Relaxed structures: Im-3m Na(100) on Fm-3m MgO(100)

5 cells of Na(100) on 10 of MgO(100), with [012] along [01-2]; the film is strained by +0.0% and +0.0% in the plane and +0.4% along its normal. The learned potential PET-MAD placed the film on the substrate, for up to three pairs of terminations. DFT then relaxed up to 6 Å on each side of the interface, with the rest of the substrate held and the rest of the film rigid, and the same atoms of each slab alone.

The interface (Mg90Na30O90), relaxed in r2SCAN+rVV10:
210
Lattice="2.9591 8.8772 0 -8.8772 2.9591 0 0 0 43.2" pbc="T T F"
O -4.441 1.479 6.528
O -1.482 1.479 6.528
Mg -5.921 2.959 6.544
Mg -2.962 2.959 6.544
Mg -0.003 2.959 6.544
O -7.4 4.438 6.528
O -4.441 4.438 6.528
O -1.482 4.438 6.528
O 1.477 4.438 6.528
Mg -5.921 5.918 6.544
Mg -2.962 5.918 6.544
Mg -0.003 5.918 6.544
O -4.441 7.397 6.528
O -1.482 7.397 6.528
O 1.477 7.397 6.528
Mg -5.921 8.877 6.544
Mg -2.962 8.877 6.544
Mg -0.003 8.877 6.544
Mg 2.956 8.877 6.544
O -4.441 10.357 6.528
Mg -4.441 1.479 8.632
Mg -1.482 1.479 8.632
Mg -7.4 4.439 8.632
Mg -4.441 4.439 8.632
Mg -1.482 4.439 8.632
Mg 1.477 4.439 8.632
Mg -4.441 7.397 8.632
Mg -1.482 7.397 8.632
Mg 1.477 7.397 8.632
Mg -4.441 10.357 8.632
O -5.921 2.959 8.651
O -2.962 2.959 8.651
O -0.003 2.958 8.651
O -5.921 5.918 8.651
O -2.962 5.918 8.651
O -0.003 5.918 8.651
O -5.921 8.877 8.651
O -2.962 8.877 8.651
O -0.003 8.877 8.651
O 2.956 8.877 8.651
O -1.481 1.479 10.744
Mg -5.92 2.959 10.727
Mg -2.961 2.959 10.727
Mg -0.002 2.959 10.727
O -7.399 4.438 10.744
O -4.44 4.438 10.744
O -1.481 4.438 10.744
O 1.478 4.438 10.744
Mg -5.92 5.918 10.727
Mg -2.961 5.918 10.727
Mg -0.002 5.918 10.727
O -4.44 7.397 10.744
O -1.481 7.397 10.744
O 1.478 7.397 10.744
Mg -5.92 8.877 10.727
Mg -2.961 8.877 10.727
Mg -0.002 8.877 10.727
Mg 2.957 8.877 10.727
O -4.44 10.356 10.744
O -1.481 10.356 10.744
O 0 0 12.827
Mg -4.439 1.48 12.827
Mg -1.48 1.48 12.827
O -5.918 2.959 12.827
O -2.959 2.959 12.827
O 0 2.959 12.827
Mg -7.398 4.439 12.827
Mg -4.439 4.439 12.827
Mg -1.48 4.439 12.827
Mg 1.48 4.439 12.827
O -5.918 5.918 12.827
O -2.959 5.918 12.827
O 0 5.918 12.827
Mg -4.439 7.398 12.827
Mg -1.479 7.398 12.827
Mg 1.48 7.398 12.827
O -5.918 8.877 12.827
O -2.959 8.877 12.827
O 0 8.877 12.827
Mg -4.439 10.357 12.827
Mg 0 0 14.919
O -4.439 1.48 14.919
O -1.48 1.48 14.919
Mg -5.918 2.959 14.919
Mg -2.959 2.959 14.919
Mg 0 2.959 14.919
O -7.398 4.439 14.919
O -4.439 4.439 14.919
O -1.48 4.439 14.919
O 1.48 4.439 14.919
Mg -5.918 5.918 14.919
Mg -2.959 5.918 14.919
Mg 0 5.918 14.919
O -4.439 7.398 14.919
O -1.479 7.398 14.919
O 1.48 7.398 14.919
Mg -5.918 8.877 14.919
Mg -2.959 8.877 14.919
Mg 0 8.877 14.919
O -4.439 10.357 14.919
O 0 0 17.011
Mg -4.439 1.479 17.011
Mg -1.48 1.48 17.011
O -5.918 2.959 17.011
O -2.959 2.959 17.011
O 0 2.959 17.011
Mg -7.398 4.439 17.011
Mg -4.439 4.439 17.011
Mg -1.48 4.439 17.011
Mg 1.48 4.439 17.011
O -5.918 5.918 17.011
O -2.959 5.918 17.011
O 0 5.918 17.011
Mg -4.439 7.398 17.011
Mg -1.479 7.398 17.011
Mg 1.48 7.398 17.011
O -5.918 8.877 17.011
O -2.959 8.877 17.011
O 0 8.877 17.011
Mg -4.439 10.357 17.011
O -1.476 1.476 19.107
Mg -5.921 2.958 19.108
Mg -2.958 2.959 19.104
Mg 0.005 2.96 19.108
O -7.397 4.439 19.111
O -4.441 4.442 19.107
O -1.476 4.441 19.107
Mg -5.918 5.923 19.112
Mg -2.959 5.922 19.108
Mg 0.005 5.918 19.112
O -7.393 7.401 19.117
O -4.441 7.402 19.117
O -1.479 7.398 19.111
O 1.483 7.393 19.117
Mg -5.917 8.877 19.117
Mg -2.963 8.877 19.112
Mg 0.001 8.873 19.108
O -4.442 10.354 19.117
O -1.482 10.354 19.107
Mg -5.917 11.832 19.112
Mg -4.442 1.48 21.198
Mg -1.479 1.475 21.198
O -5.924 2.958 21.199
O -2.958 2.959 21.178
O 0.008 2.959 21.197
Mg -7.396 4.438 21.212
Mg -4.436 4.443 21.198
Mg -1.474 4.437 21.198
O -5.915 5.929 21.219
O -2.959 5.925 21.198
O 0.013 5.916 21.218
Mg -7.392 7.398 21.232
Mg -4.438 7.402 21.232
Mg -1.478 7.398 21.212
Mg 1.481 7.393 21.232
O -2.97 8.879 21.22
O 0.002 8.87 21.198
Mg -4.442 10.356 21.232
O -5.919 11.825 21.218
O -5.917 8.877 21.26
Mg -0.008 0.025 23.316
O -4.435 1.492 23.29
O -1.49 1.481 23.289
Mg -0.023 2.939 23.277
Mg -5.892 2.978 23.279
Mg -2.957 2.959 23.252
O -7.396 4.438 23.312
O -4.425 4.436 23.291
O -1.48 4.426 23.289
Mg -5.909 5.893 23.316
Mg -2.937 5.893 23.278
Mg -0.023 5.91 23.315
O -1.478 7.397 23.311
Mg -2.931 8.886 23.317
Mg -0.017 8.901 23.278
O 1.47 4.419 23.409
O -4.418 7.386 23.413
O 1.462 7.408 23.405
Mg -5.918 8.878 23.389
O -4.426 10.376 23.412
Na 1.213 3.927 26.14
Na -3.941 7.142 26.121
Na -4.199 10.869 26.128
Na 0.941 7.657 26.161
Na -2.986 2.958 26.634
Na -0.441 1.199 28.288
Na -5.503 4.733 28.292
Na -1.212 5.488 28.287
Na -1.797 9.312 28.291
Na -5.924 8.879 28.494
Na -2.975 2.962 30.374
Na 1.116 3.593 30.423
Na -3.598 7.053 30.426
Na 0.608 7.753 30.415
Na -4.107 11.219 30.426
Na -0.609 1.189 32.433
Na -5.343 4.74 32.433
Na -1.2 5.332 32.433
Na -5.935 8.882 32.433
Na -1.792 9.474 32.433
Na -2.985 2.954 34.518
Na 1.158 3.546 34.518
Na -3.577 7.096 34.518
Na 0.566 7.688 34.518
Na -4.168 11.239 34.518
Na -0.617 1.182 36.632
Na -5.351 4.733 36.632
Na -1.209 5.324 36.632
Na -5.943 8.875 36.632
Na -1.8 9.467 36.632

The strained slab of Im-3m Na(100) alone (Na30), relaxed in r2SCAN+rVV10:
30
Lattice="2.9591 8.8772 0 -8.8772 2.9591 0 0 0 24" pbc="T T F"
Na -7.112 2.384 6.748
Na 1.168 3.564 6.749
Na -3.567 7.115 6.746
Na 0.577 7.708 6.749
Na -2.973 2.973 6.762
Na -0.601 1.193 8.911
Na -5.347 4.752 8.913
Na -1.197 5.348 8.911
Na -5.934 8.892 8.918
Na -1.792 9.476 8.91
Na -7.113 2.379 10.976
Na -2.975 2.968 10.964
Na 1.164 3.563 10.975
Na -3.567 7.11 10.975
Na 0.578 7.709 10.976
Na -0.606 1.194 13.055
Na -5.341 4.745 13.055
Na -1.198 5.337 13.055
Na -5.933 8.888 13.055
Na -1.79 9.479 13.055
Na -2.982 2.959 15.14
Na 1.16 3.551 15.14
Na -3.574 7.102 15.14
Na 0.568 7.694 15.14
Na -4.166 11.244 15.14
Na -0.615 1.187 17.254
Na -5.349 4.738 17.254
Na -1.206 5.33 17.254
Na -5.941 8.881 17.254
Na -1.798 9.472 17.254
